Relaxed surfaces of CaHf4N6 (C2/m)

Miller indices refer to the conventional cell with roughly a = 5.6 Å, b = 9.7 Å, c = 5.6 Å, beta = 109.5°. A slab's termination, or an adsorbate's site, needn't be the most stable one. Unless it was free, the lattice is the bulk crystal's, which may come from another functional.

A (10-1) slab (5 Ca, 20 Hf and 30 N atoms), relaxed in r2SCAN:
55
Lattice="6.4169 0 0 0 9.9477 0 0 0 24.0249" pbc="T T F"
Ca 3.229 4.974 7.179
N 4.835 0 7.412
N 1.593 0 7.511
N 1.661 2.973 7.607
N 4.757 2.981 7.643
N 1.661 6.975 7.607
N 4.757 6.967 7.643
Hf 3.237 1.58 7.715
Hf 6.381 1.65 7.669
Hf 6.381 8.297 7.669
Hf 3.237 8.367 7.715
N 3.201 4.974 9.59
N 0.024 1.903 9.736
Hf 1.6 3.409 9.67
Hf 4.793 3.374 9.743
Hf 1.6 6.539 9.67
Hf 4.793 6.574 9.743
N 0.024 8.045 9.736
Ca 1.566 0 9.797
N 3.156 1.893 9.794
N 6.395 4.974 9.762
N 3.156 8.055 9.794
N 1.579 0 12.008
N 4.802 0 12.017
Hf 6.399 1.611 12.012
Hf 3.191 1.668 12.012
N 4.833 3.048 11.974
Ca 6.399 4.974 12.012
N 4.833 6.9 11.974
Hf 3.191 8.28 12.012
Hf 6.399 8.336 12.012
N 1.548 3.048 12.051
N 1.548 6.9 12.051
Ca 4.815 0 14.228
N 3.225 1.893 14.231
N 3.225 8.055 14.231
N 6.357 1.903 14.289
Hf 1.588 3.374 14.282
N 6.403 4.974 14.263
Hf 1.588 6.574 14.282
N 6.357 8.045 14.289
Hf 4.782 3.409 14.355
N 3.18 4.974 14.434
Hf 4.782 6.539 14.355
Hf 3.145 1.58 16.31
Hf 3.145 8.367 16.31
Hf 0 1.65 16.356
N 1.624 2.981 16.382
N 4.72 2.973 16.418
N 1.624 6.967 16.382
N 4.72 6.975 16.418
Hf 0 8.297 16.356
N 4.789 0 16.514
N 1.546 0 16.613
Ca 3.152 4.974 16.846
